Relaxed structures from a DFT study of W at the Σ3 (111)[1-10] symmetric tilt grain boundary in bcc Mo

They can include metastable forms and reference structures, such as a clean host or a free molecule. Learned potentials proposed many of the starting structures, and made any amorphous part.

A periodic cell (Mo119W), relaxed in r2SCAN with the first 20 atoms held:
120
Lattice="8.9117 0 0 4.4559 7.7178 0 0 0 27.8113" pbc="T T T"
Mo 3.343 1.931 0.007
Mo 7.799 1.931 0.007
Mo 5.571 5.79 0.007
Mo 10.027 5.79 0.007
Mo 1.059 0.777 1.217
Mo 5.514 0.777 1.217
Mo 3.287 4.636 1.217
Mo 7.742 4.636 1.217
Mo 5.517 3.34 1.918
Mo 9.973 3.34 1.918
Mo 7.745 7.199 1.918
Mo 12.201 7.199 1.918
Mo 5.622 3.091 25.906
Mo 10.078 3.091 25.906
Mo 7.85 6.95 25.906
Mo 12.306 6.95 25.906
Mo 1.17 0.511 26.603
Mo 5.626 0.511 26.603
Mo 3.398 4.37 26.603
Mo 7.854 4.37 26.603
Mo 3.285 2.063 2.858
Mo 7.741 2.063 2.859
Mo 5.513 5.922 2.859
Mo 9.969 5.922 2.859
Mo 1.062 0.77 3.79
Mo 5.518 0.77 3.791
Mo 3.29 4.629 3.79
Mo 7.746 4.628 3.79
Mo 5.515 3.349 4.681
Mo 9.971 3.349 4.681
Mo 7.743 7.208 4.681
Mo 12.199 7.208 4.681
Mo 3.287 2.059 5.582
Mo 7.743 2.059 5.583
Mo 5.514 5.918 5.583
Mo 9.971 5.918 5.583
Mo 1.06 0.773 6.504
Mo 5.516 0.773 6.504
Mo 3.288 4.632 6.504
Mo 7.744 4.632 6.504
Mo 5.517 3.347 7.408
Mo 9.971 3.347 7.409
Mo 7.744 7.204 7.409
Mo 12.2 7.205 7.411
Mo 3.288 2.062 8.331
Mo 7.744 2.062 8.331
Mo 5.516 5.921 8.331
Mo 9.972 5.921 8.331
Mo 1.061 0.774 9.235
Mo 5.515 0.774 9.235
Mo 3.288 4.63 9.235
Mo 7.744 4.632 9.233
Mo 5.521 3.339 10.123
Mo 9.973 3.338 10.123
Mo 7.747 7.195 10.124
Mo 12.203 7.197 10.123
W 3.291 2.057 11.061
Mo 7.746 2.06 11.057
Mo 5.518 5.917 11.058
Mo 9.972 5.917 11.057
Mo 1.064 0.759 11.994
Mo 5.524 0.76 11.992
Mo 3.295 4.622 11.994
Mo 7.751 4.619 12.001
Mo 5.515 3.337 12.697
Mo 9.98 3.336 12.697
Mo 7.747 7.2 12.698
Mo 12.201 7.198 12.697
Mo 3.343 1.929 13.911
Mo 7.798 1.927 13.917
Mo 5.571 5.786 13.915
Mo 10.027 5.787 13.915
Mo 5.627 3.089 15.124
Mo 10.078 3.089 15.124
Mo 7.852 6.945 15.124
Mo 12.309 6.947 15.122
Mo 1.167 0.522 15.827
Mo 5.622 0.522 15.827
Mo 3.395 4.381 15.827
Mo 7.851 4.382 15.832
Mo 3.399 1.799 16.764
Mo 7.854 1.799 16.768
Mo 5.627 5.658 16.767
Mo 10.083 5.658 16.767
Mo 5.624 3.091 17.698
Mo 10.08 3.091 17.698
Mo 12.308 6.95 17.697
Mo 7.852 6.95 17.698
Mo 1.172 0.511 18.589
Mo 5.627 0.511 18.589
Mo 3.4 4.37 18.589
Mo 7.856 4.37 18.59
Mo 3.399 1.8 19.491
Mo 7.855 1.8 19.491
Mo 5.627 5.659 19.491
Mo 10.083 5.659 19.491
Mo 5.627 3.085 20.413
Mo 10.083 3.084 20.413
Mo 7.855 6.944 20.413
Mo 12.311 6.943 20.412
Mo 1.171 0.51 21.317
Mo 5.627 0.51 21.317
Mo 3.399 4.369 21.317
Mo 7.855 4.369 21.317
Mo 3.4 1.793 22.239
Mo 7.855 1.793 22.239
Mo 5.627 5.652 22.239
Mo 10.083 5.652 22.239
Mo 5.628 3.081 23.141
Mo 10.084 3.081 23.141
Mo 7.856 6.939 23.141
Mo 12.311 6.939 23.141
Mo 1.169 0.516 24.032
Mo 5.625 0.516 24.032
Mo 3.397 4.375 24.032
Mo 7.853 4.375 24.032
Mo 3.399 1.793 24.963
Mo 7.855 1.793 24.963
Mo 5.627 5.652 24.963
Mo 10.083 5.652 24.963

A periodic cell (Mo119W), relaxed in r2SCAN with the first 20 atoms held:
120
Lattice="8.9117 0 0 4.4559 7.7178 0 0 0 27.8113" pbc="T T T"
Mo 3.343 1.931 0.007
Mo 7.799 1.931 0.007
Mo 5.571 5.79 0.007
Mo 10.027 5.79 0.007
Mo 1.059 0.777 1.217
Mo 5.514 0.777 1.217
Mo 3.287 4.636 1.217
Mo 7.742 4.636 1.217
Mo 5.517 3.34 1.918
Mo 9.973 3.34 1.918
Mo 7.745 7.199 1.918
Mo 12.201 7.199 1.918
Mo 5.622 3.091 25.906
Mo 10.078 3.091 25.906
Mo 7.85 6.95 25.906
Mo 12.306 6.95 25.906
Mo 1.17 0.511 26.603
Mo 5.626 0.511 26.603
Mo 3.398 4.37 26.603
Mo 7.854 4.37 26.603
Mo 3.285 2.063 2.859
Mo 7.741 2.063 2.859
Mo 5.513 5.922 2.859
Mo 9.969 5.922 2.859
Mo 1.062 0.77 3.79
Mo 5.518 0.77 3.79
Mo 3.29 4.629 3.79
Mo 7.746 4.629 3.79
Mo 5.515 3.349 4.681
Mo 9.971 3.349 4.681
Mo 7.743 7.208 4.681
Mo 12.199 7.208 4.681
Mo 3.287 2.059 5.583
Mo 7.743 2.059 5.583
Mo 5.515 5.918 5.583
Mo 9.971 5.918 5.583
Mo 1.06 0.773 6.505
Mo 5.516 0.773 6.505
Mo 3.288 4.632 6.505
Mo 7.744 4.632 6.504
Mo 5.516 3.346 7.409
Mo 9.972 3.346 7.409
Mo 7.744 7.205 7.409
Mo 12.2 7.205 7.41
Mo 3.288 2.062 8.331
Mo 7.744 2.062 8.331
Mo 5.516 5.921 8.331
Mo 9.972 5.921 8.331
Mo 1.06 0.774 9.234
Mo 5.515 0.774 9.234
Mo 3.288 4.632 9.234
Mo 7.744 4.633 9.233
Mo 5.519 3.338 10.124
Mo 9.975 3.338 10.124
Mo 7.747 7.197 10.124
Mo 12.203 7.197 10.125
Mo 3.289 2.059 11.059
Mo 7.745 2.059 11.055
Mo 5.517 5.918 11.055
Mo 9.974 5.918 11.055
Mo 1.067 0.761 11.997
Mo 5.522 0.761 11.996
Mo 3.294 4.619 11.996
Mo 7.75 4.62 11.991
Mo 5.521 3.34 12.696
Mo 9.973 3.34 12.697
Mo 7.747 7.194 12.696
Mo 12.202 7.198 12.699
Mo 3.343 1.926 13.915
Mo 7.798 1.927 13.911
Mo 5.57 5.786 13.909
Mo 10.027 5.786 13.91
Mo 5.62 3.085 15.123
Mo 10.082 3.085 15.123
Mo 12.307 6.945 15.124
Mo 7.851 6.951 15.123
Mo 1.164 0.52 15.829
Mo 5.623 0.521 15.829
Mo 3.393 4.383 15.83
Mo 7.849 4.381 15.821
W 3.397 1.8 16.761
Mo 7.853 1.799 16.765
Mo 5.627 5.657 16.765
Mo 10.08 5.657 16.765
Mo 5.625 3.091 17.699
Mo 10.078 3.09 17.699
Mo 7.851 6.947 17.699
Mo 12.307 6.949 17.699
Mo 1.172 0.511 18.587
Mo 5.626 0.511 18.588
Mo 3.399 4.368 18.587
Mo 7.855 4.37 18.589
Mo 3.398 1.799 19.491
Mo 7.854 1.799 19.491
Mo 5.626 5.658 19.491
Mo 10.082 5.658 19.491
Mo 5.627 3.084 20.413
Mo 10.081 3.084 20.413
Mo 7.854 6.942 20.413
Mo 12.31 6.943 20.411
Mo 1.171 0.51 21.317
Mo 5.627 0.51 21.318
Mo 3.399 4.369 21.318
Mo 7.854 4.369 21.317
Mo 3.399 1.793 22.239
Mo 7.855 1.793 22.238
Mo 5.627 5.652 22.238
Mo 10.083 5.652 22.238
Mo 5.627 3.08 23.142
Mo 10.083 3.08 23.142
Mo 7.855 6.939 23.142
Mo 12.311 6.939 23.142
Mo 1.169 0.516 24.032
Mo 5.625 0.516 24.032
Mo 3.397 4.375 24.032
Mo 7.852 4.375 24.032
Mo 3.399 1.793 24.964
Mo 7.855 1.793 24.964
Mo 5.627 5.652 24.964
Mo 10.083 5.652 24.964

A periodic cell (Mo119W), relaxed in r2SCAN with the first 20 atoms held:
120
Lattice="8.9117 0 0 4.4559 7.7178 0 0 0 27.8113" pbc="T T T"
Mo 3.343 1.931 0.007
Mo 7.799 1.931 0.007
Mo 5.571 5.79 0.007
Mo 10.027 5.79 0.007
Mo 1.059 0.777 1.217
Mo 5.514 0.777 1.217
Mo 3.287 4.636 1.217
Mo 7.742 4.636 1.217
Mo 5.517 3.34 1.918
Mo 9.973 3.34 1.918
Mo 7.745 7.199 1.918
Mo 12.201 7.199 1.918
Mo 5.622 3.091 25.906
Mo 10.078 3.091 25.906
Mo 7.85 6.95 25.906
Mo 12.306 6.95 25.906
Mo 1.17 0.511 26.603
Mo 5.626 0.511 26.603
Mo 3.398 4.37 26.603
Mo 7.854 4.37 26.603
Mo 3.285 2.064 2.859
Mo 7.741 2.063 2.858
Mo 5.513 5.923 2.859
Mo 9.969 5.922 2.859
Mo 1.062 0.77 3.79
Mo 5.518 0.77 3.79
Mo 3.29 4.629 3.79
Mo 7.746 4.629 3.79
Mo 5.515 3.35 4.681
Mo 9.971 3.35 4.681
Mo 7.743 7.209 4.681
Mo 12.199 7.209 4.681
Mo 3.287 2.06 5.582
Mo 7.743 2.06 5.582
Mo 5.515 5.919 5.582
Mo 9.971 5.919 5.582
Mo 1.06 0.774 6.503
Mo 5.516 0.774 6.504
Mo 3.288 4.633 6.504
Mo 7.744 4.633 6.504
Mo 5.516 3.347 7.408
Mo 9.972 3.347 7.409
Mo 7.744 7.206 7.409
Mo 12.2 7.206 7.409
Mo 3.288 2.063 8.329
Mo 7.744 2.063 8.329
Mo 5.516 5.922 8.33
Mo 9.972 5.922 8.33
Mo 1.06 0.775 9.232
Mo 5.515 0.774 9.232
Mo 3.287 4.634 9.232
Mo 7.744 4.634 9.232
Mo 5.519 3.339 10.12
Mo 9.975 3.339 10.123
Mo 7.747 7.198 10.124
Mo 12.203 7.198 10.124
Mo 3.289 2.06 11.055
Mo 7.745 2.06 11.054
Mo 5.517 5.92 11.054
Mo 9.973 5.919 11.056
Mo 1.066 0.762 11.996
Mo 5.522 0.762 11.995
Mo 3.293 4.621 11.995
Mo 7.75 4.621 11.995
Mo 5.519 3.341 12.684
Mo 9.974 3.339 12.694
Mo 7.746 7.199 12.694
Mo 12.203 7.199 12.694
Mo 3.343 1.927 13.915
Mo 7.8 1.927 13.914
Mo 5.571 5.785 13.914
Mo 10.028 5.785 13.918
Mo 5.624 3.087 15.107
Mo 10.081 3.087 15.12
Mo 7.854 6.943 15.12
Mo 12.307 6.942 15.12
Mo 1.167 0.52 15.824
Mo 5.622 0.523 15.829
Mo 3.396 4.379 15.832
Mo 7.848 4.379 15.83
Mo 3.398 1.797 16.765
Mo 7.855 1.797 16.764
Mo 5.627 5.657 16.766
Mo 10.082 5.656 16.768
W 5.625 3.088 17.7
Mo 10.08 3.089 17.697
Mo 7.852 6.949 17.697
Mo 12.308 6.949 17.697
Mo 1.172 0.51 18.589
Mo 5.628 0.508 18.591
Mo 3.398 4.37 18.591
Mo 7.857 4.369 18.591
Mo 3.4 1.799 19.49
Mo 7.855 1.799 19.49
Mo 5.627 5.656 19.49
Mo 10.083 5.657 19.492
Mo 5.627 3.083 20.417
Mo 10.082 3.083 20.413
Mo 7.854 6.943 20.413
Mo 12.311 6.943 20.413
Mo 1.171 0.509 21.316
Mo 5.627 0.509 21.319
Mo 3.399 4.369 21.319
Mo 7.856 4.369 21.319
Mo 3.399 1.792 22.239
Mo 7.856 1.792 22.239
Mo 5.627 5.652 22.239
Mo 10.083 5.651 22.239
Mo 5.627 3.08 23.143
Mo 10.083 3.08 23.142
Mo 7.855 6.939 23.141
Mo 12.311 6.939 23.141
Mo 1.169 0.516 24.032
Mo 5.625 0.516 24.033
Mo 3.397 4.375 24.033
Mo 7.853 4.375 24.033
Mo 3.399 1.793 24.963
Mo 7.855 1.793 24.963
Mo 5.627 5.652 24.963
Mo 10.083 5.652 24.963

A periodic cell (Mo119W), relaxed in r2SCAN with the first 20 atoms held:
120
Lattice="8.9117 0 0 4.4559 7.7178 0 0 0 27.8113" pbc="T T T"
Mo 3.343 1.931 0.007
Mo 7.799 1.931 0.007
Mo 5.571 5.79 0.007
Mo 10.027 5.79 0.007
Mo 1.059 0.777 1.217
Mo 5.514 0.777 1.217
Mo 3.287 4.636 1.217
Mo 7.742 4.636 1.217
Mo 5.517 3.34 1.918
Mo 9.973 3.34 1.918
Mo 7.745 7.199 1.918
Mo 12.201 7.199 1.918
Mo 5.622 3.091 25.906
Mo 10.078 3.091 25.906
Mo 7.85 6.95 25.906
Mo 12.306 6.95 25.906
Mo 1.17 0.511 26.603
Mo 5.626 0.511 26.603
Mo 3.398 4.37 26.603
Mo 7.854 4.37 26.603
Mo 3.285 2.063 2.859
Mo 7.741 2.063 2.859
Mo 5.513 5.923 2.859
Mo 9.969 5.922 2.859
Mo 1.062 0.77 3.79
Mo 5.518 0.77 3.79
Mo 3.29 4.628 3.79
Mo 7.745 4.628 3.79
Mo 5.515 3.349 4.68
Mo 9.971 3.349 4.681
Mo 7.743 7.208 4.681
Mo 12.199 7.208 4.681
Mo 3.286 2.059 5.582
Mo 7.743 2.059 5.582
Mo 5.514 5.919 5.582
Mo 9.97 5.918 5.583
Mo 1.06 0.773 6.505
Mo 5.516 0.773 6.503
Mo 3.287 4.633 6.503
Mo 7.744 4.633 6.503
Mo 5.516 3.346 7.405
Mo 9.972 3.346 7.409
Mo 7.744 7.206 7.409
Mo 12.2 7.205 7.409
Mo 3.289 2.062 8.332
Mo 7.743 2.063 8.332
Mo 5.516 5.92 8.332
Mo 9.971 5.921 8.33
Mo 1.06 0.773 9.234
Mo 5.515 0.772 9.231
Mo 3.286 4.633 9.231
Mo 7.744 4.634 9.232
W 5.518 3.339 10.122
Mo 9.975 3.338 10.125
Mo 7.745 7.197 10.126
Mo 12.203 7.196 10.125
Mo 3.288 2.058 11.057
Mo 7.745 2.058 11.056
Mo 5.517 5.918 11.059
Mo 9.973 5.918 11.054
Mo 1.065 0.762 12
Mo 5.522 0.762 11.991
Mo 3.295 4.618 11.994
Mo 7.747 4.618 11.993
Mo 5.519 3.337 12.713
Mo 9.973 3.342 12.699
Mo 7.748 7.197 12.7
Mo 12.199 7.197 12.7
Mo 3.344 1.927 13.912
Mo 7.798 1.928 13.912
Mo 5.571 5.788 13.913
Mo 10.027 5.788 13.908
Mo 5.626 3.087 15.137
Mo 10.082 3.086 15.126
Mo 7.852 6.947 15.127
Mo 12.311 6.947 15.127
Mo 1.168 0.522 15.827
Mo 5.623 0.521 15.828
Mo 3.395 4.381 15.827
Mo 7.852 4.381 15.827
Mo 3.399 1.799 16.769
Mo 7.856 1.799 16.768
Mo 5.628 5.658 16.769
Mo 10.083 5.657 16.766
Mo 5.625 3.091 17.702
Mo 10.081 3.091 17.699
Mo 7.853 6.949 17.699
Mo 12.309 6.949 17.699
Mo 1.173 0.511 18.591
Mo 5.629 0.51 18.59
Mo 3.4 4.37 18.591
Mo 7.857 4.37 18.59
Mo 3.4 1.799 19.492
Mo 7.856 1.8 19.492
Mo 5.628 5.659 19.492
Mo 10.084 5.658 19.491
Mo 5.627 3.084 20.414
Mo 10.083 3.084 20.413
Mo 7.855 6.943 20.413
Mo 12.311 6.943 20.413
Mo 1.172 0.51 21.318
Mo 5.628 0.51 21.318
Mo 3.399 4.369 21.318
Mo 7.856 4.369 21.318
Mo 3.4 1.793 22.239
Mo 7.856 1.793 22.239
Mo 5.628 5.652 22.239
Mo 10.084 5.652 22.239
Mo 5.628 3.08 23.142
Mo 10.084 3.08 23.142
Mo 7.856 6.939 23.142
Mo 12.312 6.939 23.142
Mo 1.169 0.516 24.032
Mo 5.625 0.516 24.032
Mo 3.397 4.375 24.032
Mo 7.853 4.375 24.032
Mo 3.4 1.793 24.964
Mo 7.855 1.793 24.964
Mo 5.627 5.652 24.964
Mo 10.083 5.652 24.964

A periodic cell (Mo119W), relaxed in r2SCAN with the first 20 atoms held:
120
Lattice="8.9117 0 0 4.4559 7.7178 0 0 0 27.8113" pbc="T T T"
Mo 3.343 1.931 0.007
Mo 7.799 1.931 0.007
Mo 5.571 5.79 0.007
Mo 10.027 5.79 0.007
Mo 1.059 0.777 1.217
Mo 5.514 0.777 1.217
Mo 3.287 4.636 1.217
Mo 7.742 4.636 1.217
Mo 5.517 3.34 1.918
Mo 9.973 3.34 1.918
Mo 7.745 7.199 1.918
Mo 12.201 7.199 1.918
Mo 5.622 3.091 25.906
Mo 10.078 3.091 25.906
Mo 7.85 6.95 25.906
Mo 12.306 6.95 25.906
Mo 1.17 0.511 26.603
Mo 5.626 0.511 26.603
Mo 3.398 4.37 26.603
Mo 7.854 4.37 26.603
Mo 3.285 2.063 2.858
Mo 7.742 2.063 2.858
Mo 5.513 5.923 2.858
Mo 9.969 5.922 2.858
Mo 1.062 0.77 3.789
Mo 5.518 0.77 3.789
Mo 3.29 4.629 3.79
Mo 7.746 4.629 3.79
Mo 5.515 3.349 4.679
Mo 9.971 3.349 4.68
Mo 7.743 7.208 4.68
Mo 12.199 7.208 4.68
Mo 3.287 2.059 5.581
Mo 7.743 2.059 5.581
Mo 5.515 5.919 5.581
Mo 9.971 5.918 5.581
Mo 1.06 0.774 6.503
Mo 5.516 0.774 6.502
Mo 3.288 4.633 6.502
Mo 7.744 4.633 6.502
Mo 5.517 3.347 7.406
Mo 9.973 3.347 7.408
Mo 7.745 7.206 7.408
Mo 12.2 7.206 7.408
Mo 3.288 2.062 8.328
Mo 7.746 2.062 8.328
Mo 5.517 5.923 8.328
Mo 9.973 5.922 8.328
Mo 1.061 0.774 9.231
Mo 5.516 0.774 9.231
Mo 3.288 4.633 9.231
Mo 7.745 4.633 9.231
Mo 5.52 3.338 10.112
Mo 9.976 3.337 10.122
Mo 7.747 7.197 10.122
Mo 12.205 7.197 10.123
Mo 3.288 2.058 11.054
Mo 7.749 2.058 11.053
Mo 5.518 5.921 11.053
Mo 9.974 5.919 11.053
Mo 1.068 0.761 12.001
Mo 5.523 0.757 11.99
Mo 3.293 4.621 11.99
Mo 7.753 4.622 11.989
Mo 5.522 3.338 12.668
Mo 9.976 3.342 12.694
Mo 7.749 7.195 12.694
Mo 12.203 7.195 12.695
Mo 3.35 1.928 13.924
Mo 7.795 1.927 13.92
Mo 5.572 5.776 13.925
Mo 10.027 5.786 13.916
W 5.62 3.09 15.114
Mo 10.08 3.084 15.121
Mo 7.851 6.946 15.122
Mo 12.308 6.946 15.122
Mo 1.165 0.521 15.831
Mo 5.621 0.521 15.836
Mo 3.39 4.383 15.838
Mo 7.85 4.381 15.835
Mo 3.398 1.799 16.768
Mo 7.851 1.8 16.767
Mo 5.625 5.657 16.768
Mo 10.081 5.657 16.769
Mo 5.622 3.091 17.706
Mo 10.078 3.089 17.701
Mo 7.85 6.95 17.701
Mo 12.307 6.95 17.701
Mo 1.17 0.511 18.59
Mo 5.626 0.509 18.592
Mo 3.397 4.37 18.593
Mo 7.855 4.37 18.593
Mo 3.398 1.799 19.494
Mo 7.854 1.799 19.494
Mo 5.626 5.659 19.494
Mo 10.082 5.658 19.493
Mo 5.626 3.084 20.416
Mo 10.082 3.084 20.414
Mo 7.853 6.943 20.414
Mo 12.31 6.943 20.414
Mo 1.17 0.51 21.319
Mo 5.626 0.51 21.32
Mo 3.398 4.369 21.32
Mo 7.854 4.369 21.32
Mo 3.399 1.793 22.24
Mo 7.855 1.793 22.24
Mo 5.627 5.652 22.24
Mo 10.082 5.652 22.24
Mo 5.627 3.08 23.143
Mo 10.083 3.08 23.143
Mo 7.855 6.939 23.143
Mo 12.311 6.939 23.143
Mo 1.169 0.516 24.033
Mo 5.625 0.516 24.033
Mo 3.397 4.375 24.033
Mo 7.852 4.375 24.033
Mo 3.399 1.793 24.965
Mo 7.855 1.793 24.965
Mo 5.627 5.652 24.965
Mo 10.083 5.652 24.964

A periodic cell (Mo119W), relaxed in r2SCAN with the first 20 atoms held:
120
Lattice="8.9117 0 0 4.4559 7.7178 0 0 0 27.8113" pbc="T T T"
Mo 3.343 1.931 0.007
Mo 7.799 1.931 0.007
Mo 5.571 5.79 0.007
Mo 10.027 5.79 0.007
Mo 1.059 0.777 1.217
Mo 5.514 0.777 1.217
Mo 3.287 4.636 1.217
Mo 7.742 4.636 1.217
Mo 5.517 3.34 1.918
Mo 9.973 3.34 1.918
Mo 7.745 7.199 1.918
Mo 12.201 7.199 1.918
Mo 5.622 3.091 25.906
Mo 10.078 3.091 25.906
Mo 7.85 6.95 25.906
Mo 12.306 6.95 25.906
Mo 1.17 0.511 26.603
Mo 5.626 0.511 26.603
Mo 3.398 4.37 26.603
Mo 7.854 4.37 26.603
Mo 3.285 2.063 2.858
Mo 7.741 2.063 2.858
Mo 5.513 5.922 2.858
Mo 9.969 5.922 2.858
Mo 1.062 0.769 3.789
Mo 5.517 0.769 3.79
Mo 3.289 4.628 3.79
Mo 7.745 4.628 3.79
Mo 5.514 3.349 4.679
Mo 9.97 3.348 4.679
Mo 7.742 7.208 4.679
Mo 12.198 7.208 4.679
Mo 3.286 2.058 5.581
Mo 7.742 2.058 5.582
Mo 5.514 5.918 5.581
Mo 9.97 5.917 5.582
Mo 1.059 0.773 6.503
Mo 5.515 0.773 6.502
Mo 3.287 4.631 6.502
Mo 7.743 4.631 6.502
Mo 5.515 3.345 7.406
Mo 9.971 3.345 7.408
Mo 7.743 7.204 7.408
Mo 12.199 7.204 7.408
Mo 3.287 2.061 8.328
Mo 7.743 2.061 8.328
Mo 5.515 5.92 8.328
Mo 9.971 5.92 8.328
Mo 1.059 0.772 9.233
Mo 5.514 0.771 9.23
Mo 3.285 4.632 9.23
Mo 7.743 4.632 9.23
Mo 5.518 3.336 10.117
Mo 9.973 3.335 10.121
Mo 7.744 7.195 10.122
Mo 12.203 7.196 10.121
Mo 3.288 2.057 11.054
Mo 7.744 2.057 11.055
Mo 5.516 5.915 11.055
Mo 9.971 5.917 11.053
Mo 1.064 0.76 11.992
Mo 5.521 0.755 11.985
Mo 3.292 4.618 11.987
Mo 7.749 4.618 11.987
W 5.517 3.332 12.706
Mo 9.973 3.338 12.698
Mo 7.744 7.197 12.7
Mo 12.201 7.196 12.699
Mo 3.348 1.934 13.902
Mo 7.792 1.933 13.902
Mo 5.57 5.785 13.907
Mo 10.026 5.788 13.909
Mo 10.081 3.091 15.126
Mo 7.857 6.948 15.127
Mo 12.307 6.95 15.127
Mo 5.627 3.091 15.152
Mo 1.169 0.524 15.823
Mo 5.624 0.522 15.834
Mo 3.392 4.385 15.832
Mo 7.855 4.384 15.833
Mo 3.398 1.8 16.769
Mo 7.859 1.8 16.77
Mo 5.628 5.663 16.769
Mo 10.084 5.659 16.769
Mo 5.625 3.093 17.71
Mo 10.081 3.091 17.7
Mo 7.853 6.952 17.7
Mo 12.31 6.952 17.7
Mo 1.173 0.512 18.592
Mo 5.629 0.512 18.591
Mo 3.401 4.371 18.591
Mo 7.857 4.372 18.591
Mo 3.4 1.801 19.494
Mo 7.857 1.8 19.494
Mo 5.628 5.661 19.494
Mo 10.084 5.66 19.493
Mo 5.628 3.085 20.415
Mo 10.083 3.086 20.414
Mo 7.856 6.944 20.414
Mo 12.311 6.944 20.414
Mo 1.172 0.511 21.319
Mo 5.628 0.511 21.32
Mo 3.4 4.37 21.32
Mo 7.856 4.37 21.32
Mo 3.4 1.794 22.241
Mo 7.856 1.794 22.241
Mo 5.628 5.653 22.24
Mo 10.084 5.653 22.24
Mo 5.628 3.081 23.143
Mo 10.084 3.081 23.143
Mo 7.856 6.94 23.143
Mo 12.312 6.94 23.143
Mo 1.169 0.517 24.033
Mo 5.625 0.516 24.033
Mo 3.397 4.375 24.033
Mo 7.853 4.375 24.033
Mo 3.4 1.793 24.964
Mo 7.856 1.793 24.964
Mo 5.628 5.652 24.964
Mo 10.083 5.652 24.964

A periodic cell (Mo119W), relaxed in r2SCAN with the first 20 atoms held:
120
Lattice="8.9117 0 0 4.4559 7.7178 0 0 0 27.8113" pbc="T T T"
Mo 3.343 1.931 0.007
Mo 7.799 1.931 0.007
Mo 5.571 5.79 0.007
Mo 10.027 5.79 0.007
Mo 1.059 0.777 1.217
Mo 5.514 0.777 1.217
Mo 3.287 4.636 1.217
Mo 7.742 4.636 1.217
Mo 5.517 3.34 1.918
Mo 9.973 3.34 1.918
Mo 7.745 7.199 1.918
Mo 12.201 7.199 1.918
Mo 5.622 3.091 25.906
Mo 10.078 3.091 25.906
Mo 7.85 6.95 25.906
Mo 12.306 6.95 25.906
Mo 1.17 0.511 26.603
Mo 5.626 0.511 26.603
Mo 3.398 4.37 26.603
Mo 7.854 4.37 26.603
Mo 3.285 2.063 2.859
Mo 7.741 2.063 2.859
Mo 5.513 5.922 2.859
Mo 9.969 5.922 2.859
Mo 1.062 0.769 3.79
Mo 5.518 0.769 3.79
Mo 3.29 4.628 3.79
Mo 7.746 4.628 3.79
Mo 5.515 3.349 4.682
Mo 9.971 3.349 4.682
Mo 7.743 7.208 4.682
Mo 12.199 7.208 4.682
Mo 3.287 2.059 5.583
Mo 7.743 2.059 5.583
Mo 5.515 5.917 5.583
Mo 9.971 5.917 5.583
Mo 1.06 0.772 6.505
Mo 5.516 0.772 6.505
Mo 3.288 4.632 6.505
Mo 7.744 4.632 6.505
Mo 5.516 3.345 7.41
Mo 9.972 3.345 7.41
Mo 7.744 7.205 7.41
Mo 12.2 7.204 7.41
Mo 3.288 2.061 8.331
Mo 7.744 2.061 8.332
Mo 5.516 5.92 8.332
Mo 9.972 5.92 8.331
Mo 1.06 0.772 9.234
Mo 5.516 0.772 9.234
Mo 3.288 4.631 9.234
Mo 7.744 4.631 9.234
Mo 5.52 3.336 10.124
Mo 9.974 3.336 10.125
Mo 7.747 7.194 10.123
Mo 12.203 7.196 10.126
Mo 3.29 2.056 11.059
Mo 7.746 2.058 11.058
Mo 5.517 5.916 11.056
Mo 9.973 5.916 11.056
Mo 1.068 0.76 11.998
Mo 5.52 0.76 11.998
Mo 3.294 4.618 11.993
Mo 7.75 4.615 11.995
Mo 5.514 3.337 12.698
Mo 9.982 3.335 12.699
Mo 7.746 7.192 12.696
Mo 12.203 7.196 12.697
W 3.344 1.927 13.914
Mo 7.799 1.927 13.915
Mo 5.571 5.787 13.912
Mo 10.027 5.787 13.913
Mo 5.622 3.085 15.122
Mo 10.078 3.088 15.124
Mo 12.308 6.948 15.124
Mo 7.853 6.956 15.122
Mo 1.167 0.525 15.827
Mo 5.622 0.524 15.831
Mo 3.394 4.38 15.824
Mo 7.848 4.384 15.827
Mo 3.398 1.801 16.764
Mo 7.854 1.801 16.767
Mo 5.627 5.659 16.764
Mo 10.081 5.659 16.765
Mo 5.624 3.093 17.698
Mo 10.079 3.093 17.699
Mo 12.308 6.95 17.697
Mo 7.851 6.95 17.698
Mo 1.171 0.512 18.588
Mo 5.627 0.512 18.589
Mo 3.399 4.372 18.589
Mo 7.855 4.371 18.589
Mo 3.399 1.801 19.491
Mo 7.855 1.8 19.49
Mo 5.627 5.66 19.49
Mo 10.083 5.66 19.49
Mo 5.626 3.085 20.412
Mo 10.083 3.085 20.412
Mo 7.854 6.945 20.412
Mo 12.31 6.944 20.412
Mo 1.171 0.511 21.317
Mo 5.627 0.511 21.317
Mo 3.399 4.37 21.317
Mo 7.855 4.37 21.317
Mo 3.399 1.794 22.238
Mo 7.855 1.794 22.238
Mo 5.627 5.653 22.238
Mo 10.083 5.653 22.238
Mo 5.627 3.081 23.141
Mo 10.083 3.081 23.141
Mo 7.855 6.94 23.141
Mo 12.311 6.94 23.141
Mo 1.169 0.516 24.032
Mo 5.625 0.516 24.032
Mo 3.397 4.375 24.032
Mo 7.853 4.375 24.032
Mo 3.399 1.793 24.963
Mo 7.855 1.793 24.963
Mo 5.627 5.652 24.963
Mo 10.083 5.652 24.963
